Relaxed structures: F-43m AlSb(110) on Fm-3m PbSe(110)

1 cell of AlSb(110) on 1 of PbSe(110), with [1-10] along [1-10]; the film is strained by −0.3% and −0.3% in the plane and +0.3% along its normal. The learned potential PET-MAD placed the film on the substrate, for up to three pairs of terminations. DFT then relaxed up to 6 Å on each side of the interface, with the rest of the substrate held and the rest of the film rigid, and the same atoms of each slab alone.

The strained slab of F-43m AlSb(110) alone (11 Al and 11 Sb atoms), relaxed in r2SCAN+rVV10:
22
Lattice="4.3452 0 0 0 6.145 0 0 0 35.84" pbc="T T F"
Sb 2.168 0.582 6.745
Al 4.34 1.84 7.547
Al 2.175 5.427 9.083
Sb 0.001 3.873 9.22
Sb 2.173 0.758 11.341
Al 0.001 2.305 11.386
Sb 4.341 3.855 13.546
Al 2.171 5.398 13.546
Sb 2.169 0.782 15.732
Al 4.344 2.325 15.732
Sb 4.341 3.855 17.919
Al 2.171 5.398 17.919
Sb 2.169 0.782 20.106
Al 4.344 2.325 20.106
Sb 4.341 3.855 22.292
Al 2.171 5.398 22.292
Sb 2.173 0.756 24.499
Al 0.001 2.305 24.453
Sb 0.001 3.874 26.617
Al 2.175 5.428 26.758
Al 4.341 1.843 28.291
Sb 2.169 0.585 29.095
